Relaxed structures: I4/mcm CsN3(100) on P41212 TeO2(110)

1 cell of CsN3(100) on 1 of TeO2(110), with [010] along [1-10]; the film is strained by +4.0% and −4.7% in the plane and +0.9% along its normal. The learned potential PET-MAD placed the film on the substrate, for up to three pairs of terminations. DFT then relaxed up to 6 Å on each side of the interface, with the rest of the substrate held and the rest of the film rigid, and the same atoms of each slab alone.

The interface (12 Cs, 36 N, 48 O and 24 Te atoms), relaxed in r2SCAN+rVV10:
120
Lattice="6.7541 0 0 0 7.6001 0 0 0 53.76" pbc="T T F"
O 4.801 0.999 6.779
Te 0.072 0.448 7.242
Te 3.284 1.982 7.246
O 2.216 0.449 7.511
O 0.128 1.951 8.355
O 6.411 6.646 8.38
O 3.731 2.397 9.057
O 2.911 5.323 9.12
O 5.436 4.394 9.865
O 1.33 3.455 10.207
Te 3.365 4.003 10.284
Te 6.615 5.776 10.376
Te 0.114 2.041 10.482
Te 3.362 7.571 10.572
O 1.271 0.549 10.65
O 5.359 7.1 10.933
O 3.705 1.386 11.796
O 2.868 6.176 11.781
O 6.356 5.154 12.415
O 0.426 2.323 12.556
O 4.713 3.311 13.422
O 2.041 4.289 13.422
Te 0 3.8 13.675
Te 3.531 1.9 13.829
Te 3.223 5.7 13.829
Te 0 0 13.984
O 4.713 0.489 14.237
O 2.041 7.111 14.237
O 0.407 1.411 15.165
O 6.347 6.189 15.165
O 3.784 2.389 15.871
O 2.97 5.211 15.871
O 1.336 3.311 16.799
O 5.418 4.289 16.799
Te 3.377 3.8 17.052
Te 0.154 1.9 17.206
Te 6.6 5.7 17.206
Te 3.377 0 17.361
O 1.336 0.489 17.614
O 5.418 7.111 17.614
O 3.784 1.411 18.542
O 2.97 6.189 18.542
O 0.407 2.389 19.248
O 6.347 5.211 19.248
O 4.713 3.311 20.176
O 2.041 4.289 20.176
Te 0 3.8 20.429
Te 3.531 1.9 20.584
Te 3.223 5.7 20.584
Te 0 0 20.738
O 4.713 0.489 20.991
O 2.041 7.111 20.991
O 6.352 6.169 21.913
O 0.378 1.405 21.952
O 3.798 2.375 22.603
O 2.978 5.18 22.626
O 5.449 4.243 23.443
O 1.383 3.279 23.581
Te 3.419 3.772 23.825
Te 6.61 5.65 23.911
Te 0.225 1.849 24.005
Te 3.533 0.162 24.084
O 1.415 0.435 24.315
O 5.509 7.102 24.381
O 3.86 1.563 25.208
O 3.128 6.373 25.419
O 6.212 4.979 25.944
O 0.636 2.319 26.095
Te 1.948 6.688 26.927
O 1.932 4.708 27.097
Te 0.233 3.785 27.157
O 3.21 6.92 28.185
N 0.188 6.239 29.097
N 1.689 2.587 29.247
Cs 4.06 4.688 29.845
N 0.911 6.398 30.019
Cs 4.374 0.892 30.114
N 0.848 2.708 30.063
N 6.734 2.845 30.847
N 1.643 6.564 30.92
N 3.321 2.845 32.472
N 5.024 6.479 32.458
Cs 0.814 0.874 33.297
N 4.178 2.806 33.279
Cs 0.79 4.67 33.317
N 4.174 6.522 33.272
N 5.035 2.764 34.088
N 3.325 6.564 34.088
N 1.657 2.764 35.727
N 6.702 6.565 35.728
Cs 4.179 0.864 36.547
N 0.803 2.764 36.547
Cs 4.179 4.664 36.547
N 0.802 6.564 36.547
N 6.702 2.764 37.366
N 1.657 6.564 37.366
N 3.325 2.765 39.006
N 5.035 6.565 39.005
Cs 0.802 0.864 39.825
N 4.179 2.764 39.825
Cs 0.801 4.664 39.825
N 4.18 6.564 39.825
N 5.035 2.764 40.644
N 3.325 6.564 40.644
N 1.657 2.764 42.283
N 6.702 6.565 42.284
Cs 4.175 0.861 43.123
N 0.816 2.759 43.102
Cs 4.178 4.661 43.119
N 0.79 6.561 43.103
N 6.726 2.754 43.922
N 1.633 6.557 43.922
N 3.209 2.765 45.567
N 5.168 6.559 45.568
N 4.199 6.554 46.248
N 4.172 2.756 46.256
Cs 0.809 0.856 46.352
Cs 0.8 4.654 46.352
N 5.124 2.747 46.932
N 3.24 6.55 46.915

The strained slab of I4/mcm CsN3(100) alone (12 Cs and 36 N atoms), relaxed in r2SCAN+rVV10:
48
Lattice="6.7541 0 0 0 7.6001 0 0 0 30.72" pbc="T T F"
N 1.795 2.756 6.608
N 6.625 6.557 6.615
Cs 4.212 0.86 7.231
Cs 4.208 4.66 7.229
N 0.838 2.76 7.278
N 0.83 6.559 7.282
N 6.623 2.763 7.963
N 1.801 6.561 7.965
N 3.358 2.76 9.637
N 5.06 6.56 9.637
Cs 0.83 0.862 10.417
Cs 0.831 4.662 10.418
N 4.211 2.762 10.45
N 4.207 6.561 10.451
N 5.063 2.763 11.261
N 3.354 6.563 11.261
N 1.686 2.763 12.9
N 6.731 6.563 12.901
Cs 4.207 0.863 13.72
N 0.832 2.762 13.72
Cs 4.208 4.662 13.72
N 0.831 6.563 13.72
N 6.731 2.763 14.539
N 1.686 6.563 14.539
N 3.353 2.763 16.179
N 5.063 6.563 16.178
Cs 0.831 0.862 16.998
N 4.208 2.763 16.998
Cs 0.83 4.663 16.998
N 4.209 6.562 16.998
N 5.063 2.763 17.817
N 3.354 6.563 17.817
N 1.686 2.763 19.456
N 6.731 6.563 19.456
Cs 4.204 0.859 20.296
N 0.845 2.757 20.276
Cs 4.207 4.659 20.292
N 0.819 6.559 20.276
N 0.001 2.752 21.095
N 1.662 6.555 21.095
N 3.238 2.764 22.74
N 5.197 6.557 22.741
N 4.201 2.754 23.429
N 4.228 6.552 23.421
Cs 0.838 0.854 23.525
Cs 0.829 4.653 23.525
N 5.153 2.745 24.105
N 3.269 6.548 24.087

The interface (12 Cs, 36 N, 48 O and 24 Te atoms), relaxed in r2SCAN+rVV10:
120
Lattice="6.7541 0 0 0 7.6001 0 0 0 53.76" pbc="T T F"
O 5.139 2.938 6.586
Te 3.637 2.231 7.282
Te 6.246 7.58 7.391
O 4.346 0.399 7.588
O 0.322 1.213 8.508
O 6.204 6.059 8.458
O 3.799 2.478 9.191
O 2.92 5.314 9.294
O 1.272 3.252 10.063
O 5.357 4.215 10.316
Te 3.271 3.938 10.442
Te 6.542 5.653 10.539
Te 0.089 1.886 10.582
Te 3.306 7.555 10.712
O 5.351 7.076 10.94
O 1.258 0.441 11.012
O 3.745 1.356 11.931
O 2.918 6.146 11.929
O 0.411 2.395 12.596
O 6.377 5.246 12.639
O 4.713 3.311 13.553
O 2.041 4.289 13.553
Te 0 3.8 13.806
Te 3.531 1.9 13.96
Te 3.223 5.7 13.96
Te 0 0 14.114
O 4.713 0.489 14.367
O 2.041 7.111 14.367
O 0.407 1.411 15.296
O 6.347 6.189 15.296
O 3.784 2.389 16.001
O 2.97 5.211 16.001
O 1.336 3.311 16.93
O 5.418 4.289 16.93
Te 3.377 3.8 17.183
Te 0.154 1.9 17.337
Te 6.6 5.7 17.337
Te 3.377 0 17.491
O 1.336 0.489 17.744
O 5.418 7.111 17.744
O 3.784 1.411 18.673
O 2.97 6.189 18.673
O 0.407 2.389 19.378
O 6.347 5.211 19.378
O 4.713 3.311 20.307
O 2.041 4.289 20.307
Te 0 3.8 20.56
Te 3.531 1.9 20.714
Te 3.223 5.7 20.714
Te 0 0 20.869
O 4.713 0.489 21.122
O 2.041 7.111 21.122
O 6.348 6.162 22.031
O 0.396 1.388 22.098
O 3.79 2.363 22.736
O 2.953 5.156 22.741
O 5.469 4.282 23.649
O 1.365 3.261 23.843
Te 3.411 3.762 23.949
Te 6.625 5.723 24.035
Te 0.142 1.849 24.151
Te 3.424 0.176 24.349
O 5.469 7.137 24.472
O 1.342 0.477 24.57
O 3.844 1.62 25.37
O 3.056 6.428 25.716
O 6.306 5.177 26.131
O 0.165 2.338 26.323
O 2.231 4.12 26.699
Te 0.389 3.936 27.212
Te 3.364 5.563 27.414
O 2.018 6.315 28.366
N 3.331 3.655 29.437
N 5.11 6.705 29.5
Cs 1.078 1.135 29.677
N 4.275 3.433 30.108
N 4.305 6.896 30.338
N 5.211 3.206 30.781
Cs 0.928 5.139 30.83
N 3.491 7.08 31.17
N 1.982 2.991 32.736
N 0.229 7.412 32.714
Cs 4.487 1.411 33.455
N 1.116 3.145 33.516
Cs 4.448 5.192 33.511
N 1.089 7.267 33.503
N 0.242 3.314 34.291
N 1.951 7.114 34.291
N 3.618 3.314 35.931
N 5.328 7.114 35.93
Cs 1.096 1.413 36.75
N 4.473 3.314 36.75
N 4.473 7.113 36.75
Cs 1.095 5.214 36.75
N 5.328 3.314 37.569
N 3.619 7.114 37.569
N 1.951 3.314 39.208
N 0.241 7.114 39.209
Cs 4.472 1.414 40.028
N 1.096 3.313 40.027
Cs 4.473 5.213 40.028
N 1.096 7.114 40.028
N 0.242 3.314 40.847
N 1.951 7.114 40.847
N 3.618 3.314 42.486
N 5.328 7.114 42.486
Cs 1.094 1.41 43.322
N 4.46 3.31 43.306
Cs 1.092 5.21 43.326
N 4.487 7.108 43.305
N 5.304 3.306 44.125
N 3.643 7.103 44.125
N 2.084 3.308 45.771
N 0.126 7.115 45.77
N 1.116 3.303 46.451
N 1.088 7.105 46.459
Cs 4.471 1.403 46.554
Cs 4.479 5.205 46.554
N 0.157 3.299 47.117
N 2.04 7.096 47.135
